Relaxed structures: BaPtGa

Films of BaPtGa with (001) faces were cut to different thicknesses. Each has the bulk's composition, and bare surfaces. Indices refer to the conventional cell of the ordered crystal (P213). The in-plane lattice was held at the bulk's, and all atoms relaxed.

The (001) surface of BaPtGa (P213), 3.4 Å film, relaxed in r2SCAN:
6
Lattice="6.8727 0 0 0 6.8727 0 0 0 15.301" pbc="T T F"
Ba 2.779 3.772 6.626
Pt 0.965 1.249 6.728
Ga 6.4 3.026 7.537
Ga 2.963 0.411 7.764
Pt 4.401 2.187 8.573
Ba 6.215 6.537 8.675

The (001) surface of BaPtGa (P213), 3.4 Å film, relaxed in PBEsol:
6
Lattice="6.8108 0 0 0 6.8108 0 0 0 15.301" pbc="T T F"
Pt 0.95 1.247 6.716
Ba 2.758 3.716 6.661
Ga 6.344 3.025 7.553
Ga 2.939 0.381 7.748
Pt 4.356 2.158 8.585
Ba 6.163 6.501 8.64

The (001) surface of BaPtGa (P213), 6.8 Å film, relaxed in r2SCAN:
12
Lattice="6.8727 0 0 0 6.8727 0 0 0 18.7064" pbc="T T F"
Ba 2.632 3.98 6.701
Pt 0.95 1.608 7.065
Ga 5.775 2.832 7.131
Ga 2.785 0.422 8.088
Ba 6.053 6.206 8.503
Pt 4.345 2.133 8.94
Pt 2.528 5.569 9.766
Ba 0.82 2.77 10.204
Ga 4.088 3.858 10.618
Pt 5.923 5.045 11.641
Ga 1.098 6.269 11.576
Ba 4.24 0.543 12.006

The (001) surface of BaPtGa (P213), 6.8 Å film, relaxed in PBEsol:
12
Lattice="6.8108 0 0 0 6.8108 0 0 0 18.7064" pbc="T T F"
Ba 2.488 3.941 6.711
Pt 0.797 1.625 7.135
Ga 5.545 2.829 7.248
Ga 2.727 0.438 7.966
Ba 5.93 6.139 8.544
Pt 4.207 2.054 9.099
Pt 2.604 5.46 9.608
Ba 0.881 2.734 10.163
Ga 4.084 3.844 10.74
Ga 1.266 6.234 11.459
Pt 6.014 5.03 11.572
Ba 4.322 0.536 11.995

The (001) surface of BaPtGa (P213), 10.2 Å film, relaxed in r2SCAN:
18
Lattice="6.8727 0 0 0 6.8727 0 0 0 22.1118" pbc="T T F"
Ba 2.808 4.125 6.778
Pt 1.199 1.652 7.04
Ga 6.041 2.912 7.043
Ga 2.895 0.506 8.346
Ba 6.202 6.332 8.316
Pt 4.452 2.356 8.785
Pt 2.293 5.615 9.891
Ba 0.701 2.777 10.262
Ga 4.17 4.14 10.422
Ga 0.734 6.169 11.689
Ba 4.138 0.66 11.85
Pt 5.729 4.694 12.221
Pt 1.016 1.08 13.327
Ga 6.331 2.93 13.766
Ba 2.766 3.977 13.795
Ga 2.604 0.524 15.068
Pt 4.635 1.784 15.072
Ba 6.244 6.184 15.334

The (001) surface of BaPtGa (P213), 10.2 Å film, relaxed in PBEsol:
18
Lattice="6.8108 0 0 0 6.8108 0 0 0 22.1118" pbc="T T F"
Ba 2.785 4.096 6.863
Pt 1.188 1.661 7.103
Ga 5.985 2.938 7.071
Ga 2.888 0.483 8.358
Ba 6.155 6.287 8.357
Pt 4.433 2.316 8.818
Pt 2.24 5.538 9.878
Ba 0.685 2.747 10.261
Ga 4.125 4.103 10.429
Ga 0.719 6.113 11.683
Ba 4.091 0.659 11.85
Pt 5.645 4.678 12.234
Pt 1.027 1.09 13.293
Ga 6.294 2.923 13.754
Ba 2.75 3.93 13.755
Ga 2.58 0.467 15.041
Pt 4.594 1.745 15.009
Ba 6.191 6.121 15.249

The (001) surface of BaPtGa (P213), 13.6 Å film, relaxed in r2SCAN:
24
Lattice="6.8727 0 0 0 6.8727 0 0 0 25.5172" pbc="T T F"
Ba 2.791 4.091 6.78
Ga 6.015 2.905 7.046
Pt 1.173 1.646 7.086
Ba 6.184 6.289 8.234
Ga 2.864 0.435 8.339
Pt 4.425 2.283 8.772
Pt 2.264 5.558 9.907
Ba 0.681 2.711 10.281
Ga 4.178 4.099 10.384
Ga 0.671 6.141 11.69
Ba 4.121 0.567 11.772
Pt 5.768 4.512 12.21
Pt 1.105 1.076 13.308
Ba 2.751 4.003 13.745
Ga 6.201 2.705 13.827
Ga 2.694 0.662 15.133
Ba 6.191 6.147 15.236
Pt 4.609 2.121 15.61
Pt 2.448 5.72 16.746
Ga 4.008 3.872 17.178
Ba 0.689 2.852 17.283
Pt 5.7 5.082 18.431
Ga 0.857 6.342 18.472
Ba 4.082 0.654 18.738

The (001) surface of BaPtGa (P213), 13.6 Å film, relaxed in PBEsol:
24
Lattice="6.8108 0 0 0 6.8108 0 0 0 25.5172" pbc="T T F"
Ba 2.775 4.057 6.885
Ga 5.965 2.935 7.091
Pt 1.166 1.657 7.199
Ba 6.147 6.237 8.293
Ga 2.872 0.4 8.368
Pt 4.413 2.238 8.822
Pt 2.224 5.474 9.915
Ba 0.672 2.679 10.298
Ga 4.154 4.065 10.402
Ga 0.652 6.086 11.687
Ba 4.082 0.556 11.777
Pt 5.698 4.482 12.242
Pt 1.113 1.076 13.276
Ba 2.729 3.961 13.74
Ga 6.158 2.68 13.83
Ga 2.657 0.659 15.116
Ba 6.139 6.085 15.219
Pt 4.587 2.069 15.602
Pt 2.397 5.643 16.695
Ga 3.939 3.805 17.149
Ba 0.664 2.831 17.224
Pt 5.645 5.062 18.318
Ga 0.845 6.34 18.427
Ba 4.036 0.652 18.632
